Relaxed structures from a DFT study of interstitial N in In2O3 (Ia-3)

They can include metastable forms and reference structures, such as a clean host or a free molecule. Learned potentials proposed many of the starting structures, and made any amorphous part.

A periodic cell (In64NO96, charge +3), relaxed in HSE06:
161
Lattice="-10.1395 0 10.1395 -10.1395 0 -10.1395 0 -10.1395 -10.1395" pbc="T T T"
O -8.88 -9.054 -16.739
O -11.673 -8.971 -16.433
In -10.14 -7.604 -15.551
In -7.571 -9.834 -15.157
O -13.618 -8.932 -14.125
O -9.03 -8.576 -14.022
O -11.25 -6.632 -14.023
O -6.272 -9.013 -13.629
In -9.808 -10.137 -12.66
In -12.66 -7.604 -12.668
In -7.621 -7.604 -12.667
In -10.472 -5.071 -12.66
O -11.336 -9.019 -11.697
O -8.944 -6.189 -11.697
O -14.1 -8.578 -11.352
O -6.18 -6.631 -11.353
O -3.974 -8.595 -11.34
O -11.255 -3.482 -11.328
O -8.579 -8.953 -11.245
O -11.701 -6.255 -11.245
In -10.14 -7.604 -10.466
In -2.646 -9.884 -10.195
In -12.669 -9.797 -10.141
In -7.611 -5.411 -10.141
In -12.675 -4.723 -10.142
In -15.204 -7.62 -9.813
In -5.077 -7.588 -9.813
In -10.127 -2.528 -9.804
O -6.595 -8.956 -9.026
O -16.801 -8.921 -8.994
O -0.904 -8.11 -8.977
O -13.686 -6.252 -9.026
O -3.48 -6.287 -8.994
O -8.58 -3.875 -9.024
O -14.094 -3.489 -8.953
O -11.644 -1.009 -8.972
O -11.259 -8.576 -8.935
O -9.022 -6.632 -8.934
O -14.027 -9.022 -8.587
O -3.79 -9.025 -8.588
O -16.491 -6.183 -8.588
O -6.254 -6.186 -8.588
O -11.34 -3.886 -8.574
O -8.922 -1.131 -8.564
In -12.682 -7.608 -7.605
In -7.599 -7.6 -7.605
In -14.866 -5.062 -7.609
In -9.804 -5.059 -7.603
In -4.749 -5.034 -7.617
In -7.583 -2.56 -7.607
In -12.703 -2.524 -7.611
In -17.558 -7.616 -7.44
In -2.723 -7.592 -7.44
In -10.371 -0.199 -7.401
O -8.935 -9.036 -6.638
O -11.346 -6.172 -6.638
O -1.261 -6.155 -6.601
O -16.413 -3.973 -6.647
O -6.272 -3.958 -6.632
O -14.007 -1.096 -6.647
O -6.166 -8.579 -6.278
O -14.114 -6.629 -6.277
O -18.748 -6.238 -6.293
O -9.031 -3.493 -6.261
O -11.702 -8.941 -6.181
O -16.241 -8.632 -6.214
O -4.04 -6.576 -6.214
O -8.579 -6.267 -6.181
O -13.658 -3.864 -6.192
O -3.51 -3.863 -6.185
O -11.293 -1.634 -6.208
O -6.631 -1.205 -6.184
In -10.14 -7.604 -5.417
In -15.21 -2.534 -5.411
In -5.07 -2.534 -5.412
In -7.6 -9.804 -5.09
In -12.68 -5.405 -5.09
In -17.731 -4.716 -5.053
In -7.611 -4.728 -5.079
In -12.69 -0.353 -5.054
In -2.57 -5.374 -5.018
In -15.199 -7.591 -4.706
In -5.082 -7.617 -4.706
In -10.136 -2.561 -4.69
O -13.656 -8.953 -3.957
O -16.802 -6.277 -3.985
O -6.625 -6.256 -3.957
O -11.729 -3.872 -3.957
O -1.551 -3.87 -3.945
O -16.319 -3.507 -3.876
O -6.192 -3.501 -3.881
O -14.102 -1.562 -3.876
O -3.95 -1.568 -3.881
O -8.59 -1.198 -3.945
O -9.032 -8.558 -3.849
O -11.249 -6.65 -3.849
O -6.25 -9.042 -3.522
O -14.031 -6.166 -3.522
O -3.869 -6.196 -3.489
O -19.081 -3.952 -3.498
O -8.94 -3.96 -3.498
O -11.339 -1.117 -3.499
In -12.752 -7.6 -2.575
In -7.529 -7.608 -2.575
In -10.51 -5.011 -2.567
In -5.386 -5.047 -2.57
In -2.538 -2.555 -2.551
In -7.603 -2.514 -2.551
In -4.755 -0.022 -2.57
In -15.566 -5.062 -2.534
In -17.729 -2.538 -2.528
In -12.691 -2.53 -2.528
In -14.854 -0.006 -2.534
O -14.017 -3.966 -1.564
O -3.87 -3.962 -1.57
O -16.403 -1.103 -1.564
O -6.271 -1.107 -1.57
O -11.394 -9.111 -1.543
O -8.886 -6.097 -1.542
O -8.542 -8.944 -1.177
O -6.167 -6.613 -1.201
O -11.739 -6.264 -1.178
O -11.271 -3.52 -1.181
O -9.025 -1.587 -1.188
O -19.149 -1.548 -1.181
O -16.777 -3.871 -1.112
O -6.611 -3.827 -1.14
O -13.643 -1.197 -1.112
O -3.53 -1.241 -1.14
In -10.14 -7.604 -0.876
In -15.21 -2.534 -0.352
In -5.07 -2.534 -0.353
In -7.495 -5.324 -0.056
In -12.697 -4.729 0.004
In -17.723 -0.34 0.004
In -7.606 -0.346 -0.003
In -10.154 -2.541 0.335
O -11.701 -1.194 1.115
O -9.238 -7.098 1.163
O -8.637 -4.06 1.168
O -14.1 -3.506 1.19
O -16.32 -1.563 1.19
O -6.186 -1.58 1.187
O -11.359 -3.938 1.576
O -8.94 -1.182 1.566
N -10.141 -7.605 1.855
In -12.697 -2.508 2.532
In -7.578 -2.545 2.528
In -15.532 -0.034 2.523
In -10.477 -0.01 2.536
In -5.414 -0.007 2.53
In -9.909 -4.87 2.738
O -14.008 -1.11 3.508
O -8.988 -3.436 3.931
O -11.249 -1.576 3.878
O -6.623 -1.205 3.948
In -12.67 -0.341 5.061
In -10.144 -2.508 5.449
O -8.552 -1.197 6.183
O -11.341 -1.108 6.642
In -9.77 -0.057 7.572

A periodic cell (In64NO96, charge +2, net moment 1 μB), relaxed in HSE06:
161
Lattice="-10.1395 0 10.1395 -10.1395 0 -10.1395 0 -10.1395 -10.1395" pbc="T T T"
O -8.93 -9.034 -16.794
O -11.704 -8.941 -16.324
In -10.138 -7.605 -15.568
In -7.593 -9.806 -15.243
O -13.66 -8.941 -14.105
O -9.015 -8.558 -14.022
O -11.242 -6.638 -14.006
O -6.242 -9.042 -13.677
In -12.722 -7.598 -12.717
In -7.522 -7.605 -12.732
In -10.503 -5.029 -12.7
O -11.369 -9.084 -11.745
O -8.876 -6.116 -11.678
O -8.5 -8.952 -11.358
O -14.082 -8.583 -11.331
O -3.974 -8.583 -11.341
O -6.162 -6.603 -11.349
O -11.71 -6.284 -11.302
O -11.261 -3.518 -11.328
In -10.09 -7.629 -10.921
In -12.704 -9.852 -10.177
In -7.514 -5.314 -10.206
In -2.544 -9.798 -10.136
In -12.675 -4.727 -10.138
In -15.176 -7.58 -9.802
In -5.099 -7.625 -9.811
In -10.15 -2.536 -9.801
O -10.666 -8.741 -9.111
O -16.697 -8.952 -9.031
O -6.7 -8.925 -9.012
O -13.615 -6.252 -8.993
O -3.587 -6.261 -9.025
O -8.619 -4.008 -8.997
O -11.703 -1.186 -9.026
O -1.136 -8.57 -8.931
O -14.102 -3.495 -8.948
O -9.735 -6.802 -8.842
O -13.862 -8.988 -8.571
O -3.91 -9.021 -8.586
O -16.384 -6.184 -8.583
O -6.417 -6.198 -8.595
O -11.363 -3.92 -8.566
O -8.939 -1.16 -8.578
N -10.692 -7.618 -8.404
In -15.515 -10.135 -7.618
In -17.721 -7.604 -7.609
In -2.558 -7.61 -7.606
In -4.756 -5.076 -7.61
In -14.885 -5.023 -7.608
In -12.7 -2.505 -7.604
In -7.587 -2.542 -7.614
In -10.481 -0.005 -7.607
In -7.552 -7.641 -7.504
In -9.904 -4.94 -7.467
In -12.765 -7.509 -7.442
O -6.279 -3.975 -6.65
O -8.935 -9.029 -6.602
O -1.21 -6.184 -6.643
O -16.418 -3.947 -6.633
O -14.018 -1.093 -6.632
O -11.393 -6.062 -6.457
O -16.294 -8.581 -6.285
O -3.982 -6.633 -6.28
O -8.609 -6.254 -6.265
O -11.254 -1.57 -6.266
O -11.695 -8.958 -6.242
O -6.161 -8.596 -6.244
O -14.166 -6.564 -6.218
O -18.711 -6.27 -6.186
O -3.525 -3.875 -6.193
O -13.664 -3.839 -6.17
O -9.001 -3.462 -6.236
O -6.616 -1.202 -6.204
In -10.168 -7.587 -5.377
In -15.218 -2.513 -5.409
In -5.072 -2.536 -5.416
In -2.541 -5.408 -5.09
In -17.752 -4.724 -5.079
In -7.605 -4.727 -5.065
In -12.673 -0.338 -5.076
In -7.597 -9.808 -5.034
In -12.724 -5.342 -4.978
In -15.204 -7.616 -4.718
In -5.078 -7.594 -4.722
In -10.145 -2.525 -4.712
O -13.623 -8.935 -3.965
O -16.755 -6.25 -3.969
O -6.661 -6.271 -3.972
O -1.583 -3.874 -3.959
O -8.552 -1.203 -3.973
O -9.033 -8.571 -3.868
O -11.695 -3.853 -3.918
O -16.333 -3.493 -3.883
O -6.183 -3.51 -3.884
O -14.091 -1.557 -3.872
O -3.959 -1.565 -3.882
O -11.253 -6.639 -3.813
O -6.272 -9.013 -3.497
O -14.014 -6.193 -3.475
O -3.888 -6.171 -3.527
O -19.08 -3.959 -3.493
O -8.946 -3.958 -3.502
O -11.332 -1.109 -3.512
In -15.528 -5.036 -2.566
In -17.74 -2.504 -2.553
In -14.879 0 -2.554
In -9.763 -0.045 -2.589
In -9.808 -10.138 -2.517
In -12.668 -7.608 -2.507
In -7.614 -7.604 -2.521
In -10.475 -5.071 -2.503
In -5.421 -5.065 -2.538
In -12.668 -2.529 -2.533
In -7.596 -2.544 -2.535
In -2.548 -2.534 -2.533
In -4.719 -0.011 -2.539
O -3.871 -3.968 -1.563
O -14.007 -3.946 -1.569
O -16.402 -1.097 -1.57
O -6.267 -1.113 -1.57
O -11.338 -9.028 -1.544
O -8.941 -6.19 -1.548
O -6.167 -6.636 -1.205
O -11.258 -3.496 -1.181
O -19.159 -1.578 -1.189
O -9.024 -1.556 -1.192
O -8.575 -8.951 -1.097
O -11.709 -6.265 -1.072
O -6.635 -3.875 -1.116
O -16.745 -3.818 -1.143
O -13.651 -1.208 -1.127
O -3.505 -1.2 -1.116
In -15.196 -2.518 -0.351
In -10.142 -7.608 -0.321
In -5.072 -2.535 -0.35
In -7.599 -5.419 0.001
In -12.689 -4.731 0.007
In -7.609 -0.355 -0.003
In -17.733 -0.34 0.002
In -10.136 -2.548 0.342
O -8.579 -3.892 1.114
O -11.692 -1.138 1.145
O -9.01 -6.65 1.206
O -14.112 -3.507 1.191
O -16.317 -1.571 1.189
O -6.186 -1.556 1.189
O -11.346 -3.94 1.57
O -8.929 -1.16 1.576
In -9.8 -5.075 2.533
In -7.595 -2.558 2.532
In -12.696 -2.545 2.528
In -5.42 -0.017 2.531
In -10.408 -0.154 2.665
O -14.005 -1.106 3.492
O -9.036 -3.504 3.88
O -11.283 -1.615 3.914
O -6.646 -1.192 3.956
In -12.683 -0.345 5.079
In -10.14 -2.552 5.437
O -8.59 -1.192 6.19
O -11.338 -1.117 6.643

A periodic cell (In64NO96, charge +1, net moment 2 μB), relaxed in HSE06:
161
Lattice="-10.1395 0 10.1395 -10.1395 0 -10.1395 0 -10.1395 -10.1395" pbc="T T T"
In -10.481 -10.134 -17.746
O -8.94 -9.019 -16.781
O -11.703 -8.939 -16.327
In -10.139 -7.598 -15.561
In -7.613 -9.803 -15.224
O -13.641 -8.947 -14.087
O -9.023 -8.567 -14.023
O -11.259 -6.643 -14.015
O -6.251 -9.042 -13.665
In -12.685 -7.606 -12.68
In -7.546 -7.599 -12.726
In -10.502 -5.026 -12.713
O -8.865 -6.09 -11.83
O -11.311 -9.008 -11.633
O -8.519 -8.922 -11.322
O -14.094 -8.59 -11.331
O -3.959 -8.577 -11.341
O -6.169 -6.625 -11.342
O -11.69 -6.238 -11.297
O -11.258 -3.496 -11.332
In -10.004 -7.468 -10.749
In -12.746 -9.859 -10.172
In -2.538 -9.797 -10.136
In -7.567 -5.382 -10.14
In -12.674 -4.731 -10.131
In -15.213 -7.595 -9.801
In -5.07 -7.607 -9.8
In -10.138 -2.529 -9.798
O -16.754 -8.943 -9.027
O -6.658 -8.95 -9.027
N -11.357 -8.246 -9.024
O -9.022 -6.6 -9.042
O -13.65 -6.272 -9.001
O -3.506 -6.261 -9.025
O -8.575 -3.866 -9.029
O -11.704 -1.196 -9.023
O -10.292 -8.845 -8.861
O -1.122 -8.574 -8.944
O -14.089 -3.498 -8.947
O -13.987 -9.034 -8.566
O -3.886 -9.021 -8.58
O -16.404 -6.18 -8.577
O -6.269 -6.198 -8.575
O -11.338 -3.962 -8.574
O -8.944 -1.11 -8.573
In -17.74 -7.599 -7.604
In -7.626 -7.623 -7.628
In -2.536 -7.604 -7.609
In -9.814 -5.088 -7.629
In -4.739 -5.084 -7.601
In -14.874 -5.041 -7.622
In -12.667 -2.528 -7.602
In -7.619 -2.542 -7.605
In -12.828 -7.597 -7.453
O -8.921 -9.078 -6.563
O -11.365 -6.224 -6.628
O -1.197 -6.174 -6.64
O -16.393 -3.959 -6.629
O -6.282 -3.967 -6.641
O -14.004 -1.109 -6.634
O -16.313 -8.579 -6.272
O -6.185 -8.568 -6.274
O -3.953 -6.642 -6.266
O -9.042 -3.53 -6.268
O -11.246 -1.561 -6.259
O -11.692 -9.018 -6.248
O -14.159 -6.587 -6.22
O -18.711 -6.257 -6.182
O -8.6 -6.29 -6.229
O -13.634 -3.87 -6.185
O -3.529 -3.884 -6.186
O -6.649 -1.205 -6.188
In -10.144 -7.624 -5.406
In -15.198 -2.53 -5.411
In -5.09 -2.547 -5.411
In -2.545 -5.418 -5.077
In -17.74 -4.721 -5.074
In -7.622 -4.741 -5.083
In -12.666 -0.338 -5.073
In -7.569 -9.801 -5.041
In -12.673 -5.391 -5.045
In -15.216 -7.614 -4.709
In -5.075 -7.599 -4.734
In -10.133 -2.534 -4.729
O -13.632 -8.938 -3.967
O -16.75 -6.255 -3.975
O -6.652 -6.267 -3.967
O -1.59 -3.878 -3.951
O -8.574 -1.197 -3.952
O -9.031 -8.569 -3.856
O -11.254 -6.637 -3.879
O -11.695 -3.868 -3.948
O -16.321 -3.499 -3.877
O -6.196 -3.512 -3.878
O -14.086 -1.566 -3.874
O -3.972 -1.573 -3.867
O -6.259 -9.014 -3.5
O -14.003 -6.187 -3.494
O -3.885 -6.19 -3.504
O -8.946 -3.955 -3.503
O -19.077 -3.94 -3.51
O -11.334 -1.101 -3.491
In -14.875 -0.008 -2.555
In -9.799 -10.134 -2.525
In -12.669 -7.603 -2.527
In -7.612 -7.6 -2.531
In -15.538 -5.061 -2.543
In -10.476 -5.07 -2.528
In -5.421 -5.068 -2.541
In -17.736 -2.522 -2.537
In -12.669 -2.544 -2.544
In -7.606 -2.537 -2.533
In -2.547 -2.533 -2.522
In -9.787 0 -2.542
In -4.727 -0.004 -2.527
O -11.337 -9.022 -1.559
O -8.945 -6.184 -1.561
O -14.007 -3.955 -1.569
O -3.877 -3.966 -1.559
O -16.401 -1.107 -1.568
O -6.27 -1.115 -1.567
O -6.181 -6.636 -1.202
O -11.252 -3.491 -1.188
O -19.159 -1.565 -1.196
O -9.025 -1.541 -1.175
O -8.572 -8.942 -1.105
O -11.699 -6.258 -1.114
O -16.765 -3.863 -1.126
O -6.64 -3.874 -1.115
O -13.655 -1.225 -1.124
O -3.509 -1.195 -1.111
In -10.139 -7.605 -0.335
In -15.224 -2.545 -0.347
In -5.072 -2.537 -0.347
In -7.609 -5.418 -0.003
In -12.676 -4.728 -0.002
In -17.745 -0.339 0.003
In -7.604 -0.342 -0.002
In -10.139 -2.534 0.348
O -8.577 -3.893 1.112
O -9.027 -6.641 1.202
O -14.11 -3.51 1.187
O -16.327 -1.568 1.192
O -6.174 -1.562 1.19
O -11.689 -1.106 1.187
O -11.343 -3.921 1.566
O -8.913 -1.189 1.598
In -9.799 -5.06 2.536
In -7.562 -2.572 2.527
In -12.725 -2.546 2.521
In -15.568 -0.012 2.534
In -5.412 0 2.54
In -10.356 -0.278 2.8
O -14.03 -1.119 3.508
O -9.02 -3.49 3.877
O -11.324 -1.693 3.957
O -6.62 -1.201 3.961
In -12.708 -0.366 5.094
In -10.128 -2.563 5.463
O -8.576 -1.188 6.188
O -11.339 -1.115 6.646

A periodic cell (In64NO96, charge +3), relaxed in DD-r2SCAN (23.2% exact exchange):
161
Lattice="-10.079 0 10.079 -10.079 0 -10.079 0 -10.079 -10.079" pbc="T T T"
O -8.823 -8.999 -16.645
O -11.601 -8.918 -16.327
In -10.08 -7.559 -15.455
In -7.524 -9.776 -15.065
O -13.537 -8.876 -14.042
O -8.978 -8.525 -13.937
O -11.181 -6.593 -13.937
O -6.236 -8.962 -13.543
In -9.749 -10.078 -12.583
In -12.585 -7.56 -12.59
In -7.574 -7.559 -12.59
In -10.41 -5.04 -12.582
O -11.271 -8.968 -11.627
O -8.888 -6.15 -11.626
O -14.02 -8.527 -11.285
O -3.952 -8.545 -11.27
O -6.139 -6.592 -11.285
O -11.186 -3.463 -11.262
O -8.527 -8.897 -11.174
O -11.632 -6.222 -11.174
In -10.08 -7.559 -10.402
In -2.625 -9.826 -10.131
In -12.595 -9.739 -10.078
In -7.564 -5.379 -10.078
In -12.6 -4.698 -10.079
In -15.116 -7.575 -9.752
In -5.043 -7.543 -9.752
In -10.068 -2.514 -9.745
O -6.553 -8.9 -8.973
O -13.606 -6.219 -8.972
O -8.529 -3.851 -8.972
O -16.71 -8.861 -8.938
O -11.191 -8.524 -8.877
O -0.842 -8.159 -8.906
O -8.969 -6.595 -8.877
O -3.45 -6.257 -8.938
O -14.014 -3.47 -8.895
O -11.578 -1.019 -8.92
O -13.944 -8.971 -8.534
O -3.761 -8.976 -8.533
O -16.399 -6.142 -8.533
O -6.216 -6.147 -8.534
O -11.275 -3.873 -8.521
O -8.867 -1.121 -8.512
In -12.607 -7.564 -7.557
In -7.552 -7.555 -7.557
In -14.779 -5.032 -7.562
In -9.746 -5.031 -7.556
In -4.718 -5.006 -7.568
In -12.626 -2.511 -7.565
In -7.538 -2.546 -7.562
In -17.455 -7.568 -7.391
In -2.704 -7.551 -7.391
In -10.312 -0.195 -7.362
O -8.879 -8.984 -6.594
O -11.28 -6.134 -6.594
O -1.258 -6.12 -6.567
O -16.317 -3.952 -6.605
O -6.236 -3.938 -6.591
O -13.921 -1.088 -6.605
O -16.141 -8.581 -6.175
O -6.125 -8.527 -6.239
O -14.034 -6.591 -6.239
O -4.018 -6.537 -6.175
O -18.637 -6.201 -6.248
O -8.98 -3.472 -6.225
O -11.224 -1.626 -6.172
O -11.632 -8.886 -6.14
O -8.527 -6.232 -6.139
O -13.575 -3.841 -6.15
O -3.486 -3.838 -6.144
O -6.594 -1.201 -6.144
In -10.08 -7.559 -5.38
In -15.119 -2.52 -5.376
In -5.04 -2.52 -5.379
In -7.554 -9.746 -5.056
In -12.605 -5.373 -5.055
In -2.556 -5.343 -4.987
In -17.626 -4.687 -5.022
In -7.565 -4.7 -5.046
In -12.612 -0.352 -5.022
In -5.053 -7.571 -4.674
In -15.106 -7.547 -4.674
In -10.076 -2.547 -4.662
O -16.702 -6.242 -3.963
O -13.573 -8.899 -3.932
O -6.587 -6.22 -3.932
O -11.658 -3.849 -3.932
O -1.541 -3.846 -3.924
O -6.151 -3.479 -3.855
O -3.929 -1.561 -3.855
O -8.539 -1.193 -3.924
O -8.981 -8.507 -3.817
O -11.178 -6.611 -3.817
O -16.219 -3.485 -3.849
O -14.02 -1.554 -3.849
O -6.216 -8.991 -3.497
O -3.845 -6.157 -3.464
O -13.943 -6.127 -3.496
O -18.966 -3.931 -3.475
O -8.884 -3.94 -3.475
O -11.273 -1.108 -3.475
In -12.673 -7.557 -2.554
In -7.486 -7.561 -2.554
In -5.355 -5.017 -2.551
In -4.725 -0.023 -2.551
In -15.472 -5.032 -2.518
In -10.444 -4.984 -2.548
In -17.624 -2.523 -2.51
In -12.614 -2.517 -2.51
In -7.557 -2.499 -2.535
In -2.523 -2.541 -2.535
In -14.766 -0.007 -2.518
O -13.93 -3.946 -1.552
O -3.845 -3.942 -1.558
O -16.308 -1.093 -1.553
O -6.235 -1.097 -1.558
O -11.327 -9.058 -1.53
O -8.832 -6.061 -1.53
O -8.491 -8.885 -1.154
O -6.128 -6.573 -1.192
O -11.668 -6.233 -1.154
O -11.199 -3.5 -1.175
O -8.973 -1.577 -1.182
O -19.039 -1.539 -1.174
O -16.677 -3.846 -1.101
O -6.574 -3.803 -1.129
O -13.561 -1.193 -1.1
O -3.506 -1.237 -1.129
In -10.08 -7.559 -0.852
In -15.119 -2.52 -0.347
In -5.04 -2.52 -0.348
In -7.455 -5.292 -0.051
In -12.62 -4.702 0.007
In -17.618 -0.338 0.007
In -7.56 -0.342 0
In -10.091 -2.525 0.334
O -11.631 -1.188 1.106
O -9.238 -6.96 1.174
O -8.582 -4.02 1.16
O -14.019 -3.486 1.186
O -16.219 -1.552 1.186
O -6.145 -1.569 1.184
O -11.292 -3.918 1.567
O -8.885 -1.167 1.558
N -10.08 -7.56 1.864
In -12.621 -2.493 2.517
In -7.533 -2.528 2.514
In -15.441 -0.033 2.511
In -10.413 -0.009 2.523
In -5.38 -0.007 2.517
In -9.847 -4.844 2.717
O -13.924 -1.101 3.488
O -8.936 -3.414 3.907
O -11.179 -1.568 3.853
O -6.584 -1.199 3.929
In -12.595 -0.339 5.033
In -10.083 -2.493 5.417
O -8.502 -1.19 6.147
O -11.276 -1.099 6.604
In -9.715 -0.055 7.531

A periodic cell (In64NO96, charge +2, net moment 1 μB), relaxed in DD-r2SCAN (23.2% exact exchange):
161
Lattice="-10.079 0 10.079 -10.079 0 -10.079 0 -10.079 -10.079" pbc="T T T"
O -8.874 -8.983 -16.691
O -11.634 -8.887 -16.221
In -10.077 -7.56 -15.472
In -7.547 -9.749 -15.149
O -13.578 -8.887 -14.022
O -8.963 -8.507 -13.932
O -11.171 -6.6 -13.915
O -6.207 -8.992 -13.593
In -7.478 -7.559 -12.653
In -12.646 -7.554 -12.638
In -10.437 -5 -12.621
O -11.302 -9.033 -11.674
O -8.822 -6.078 -11.609
O -8.448 -8.899 -11.285
O -13.999 -8.532 -11.262
O -3.954 -8.533 -11.274
O -6.124 -6.564 -11.28
O -11.19 -3.498 -11.261
O -11.638 -6.251 -11.221
In -10.027 -7.585 -10.852
In -12.623 -9.791 -10.113
In -2.53 -9.741 -10.073
In -7.473 -5.284 -10.141
In -12.599 -4.701 -10.075
In -5.07 -7.581 -9.751
In -15.085 -7.535 -9.741
In -10.089 -2.522 -9.741
O -10.606 -8.693 -9.054
O -16.599 -8.897 -8.978
O -6.661 -8.87 -8.96
O -3.564 -6.227 -8.972
O -11.634 -1.183 -8.973
O -1.126 -8.52 -8.874
O -13.531 -6.22 -8.937
O -8.568 -3.98 -8.941
O -14.02 -3.475 -8.891
O -9.619 -6.779 -8.779
O -3.885 -8.971 -8.532
O -13.778 -8.938 -8.515
O -6.379 -6.157 -8.54
O -16.287 -6.144 -8.529
O -11.296 -3.905 -8.514
O -8.884 -1.15 -8.524
N -10.616 -7.562 -8.36
In -15.42 -10.074 -7.571
In -17.615 -7.558 -7.561
In -2.542 -7.565 -7.559
In -14.796 -4.993 -7.559
In -4.731 -5.048 -7.563
In -12.624 -2.491 -7.558
In -7.542 -2.527 -7.566
In -10.417 -0.006 -7.559
In -7.518 -7.593 -7.466
In -12.691 -7.465 -7.394
In -9.843 -4.913 -7.42
O -8.886 -8.975 -6.563
O -1.205 -6.146 -6.6
O -6.244 -3.954 -6.608
O -16.321 -3.926 -6.59
O -13.934 -1.083 -6.591
O -11.328 -6.027 -6.421
O -11.626 -8.902 -6.206
O -16.193 -8.529 -6.247
O -6.128 -8.541 -6.209
O -3.961 -6.595 -6.242
O -14.085 -6.522 -6.178
O -8.56 -6.216 -6.217
O -3.504 -3.852 -6.151
O -8.949 -3.439 -6.198
O -11.184 -1.562 -6.229
O -6.577 -1.196 -6.162
O -18.599 -6.234 -6.144
O -13.581 -3.814 -6.128
In -15.128 -2.497 -5.374
In -5.042 -2.522 -5.382
In -10.108 -7.54 -5.34
In -2.526 -5.376 -5.057
In -7.553 -9.748 -5.004
In -17.646 -4.696 -5.047
In -7.561 -4.699 -5.032
In -12.598 -0.336 -5.043
In -12.651 -5.31 -4.945
In -15.114 -7.571 -4.687
In -5.049 -7.55 -4.693
In -10.085 -2.511 -4.682
O -8.5 -1.198 -3.95
O -13.54 -8.88 -3.943
O -16.656 -6.214 -3.945
O -6.622 -6.236 -3.948
O -1.573 -3.85 -3.935
O -11.625 -3.829 -3.895
O -16.233 -3.471 -3.856
O -6.144 -3.489 -3.856
O -3.938 -1.558 -3.854
O -8.983 -8.52 -3.841
O -11.186 -6.599 -3.787
O -14.01 -1.549 -3.844
O -6.237 -8.963 -3.473
O -3.862 -6.133 -3.503
O -18.963 -3.937 -3.47
O -8.891 -3.938 -3.478
O -11.268 -1.1 -3.49
O -13.931 -6.156 -3.448
In -9.706 -0.045 -2.572
In -9.75 -10.078 -2.5
In -12.594 -7.563 -2.489
In -7.568 -7.559 -2.503
In -15.437 -5.005 -2.546
In -10.413 -5.04 -2.486
In -5.388 -5.036 -2.521
In -17.634 -2.488 -2.536
In -12.593 -2.514 -2.515
In -7.551 -2.529 -2.518
In -2.532 -2.52 -2.516
In -14.79 0.001 -2.535
In -4.692 -0.013 -2.522
O -13.922 -3.925 -1.557
O -3.845 -3.949 -1.552
O -16.306 -1.087 -1.557
O -6.232 -1.105 -1.559
O -11.273 -8.978 -1.533
O -8.886 -6.151 -1.537
O -6.127 -6.598 -1.197
O -11.19 -3.475 -1.173
O -19.048 -1.57 -1.181
O -8.974 -1.548 -1.185
O -8.524 -8.895 -1.086
O -11.639 -6.23 -1.061
O -6.596 -3.851 -1.104
O -16.648 -3.794 -1.13
O -13.568 -1.201 -1.113
O -3.484 -1.197 -1.104
In -10.081 -7.563 -0.317
In -15.106 -2.502 -0.346
In -5.042 -2.521 -0.345
In -7.554 -5.387 0.003
In -12.615 -4.705 0.01
In -7.563 -0.353 -0.001
In -17.628 -0.337 0.006
In -10.076 -2.533 0.342
O -8.527 -3.866 1.106
O -11.621 -1.136 1.139
O -8.959 -6.611 1.203
O -14.031 -3.487 1.189
O -16.217 -1.561 1.187
O -6.145 -1.548 1.186
O -11.28 -3.921 1.563
O -8.872 -1.149 1.567
In -9.743 -5.046 2.52
In -12.621 -2.532 2.516
In -7.549 -2.543 2.517
In -5.389 -0.014 2.519
In -10.346 -0.154 2.651
O -13.919 -1.098 3.473
O -8.985 -3.482 3.855
O -11.215 -1.608 3.892
O -6.609 -1.186 3.936
In -12.607 -0.344 5.05
In -10.079 -2.537 5.407
O -8.539 -1.186 6.151
O -11.273 -1.108 6.606
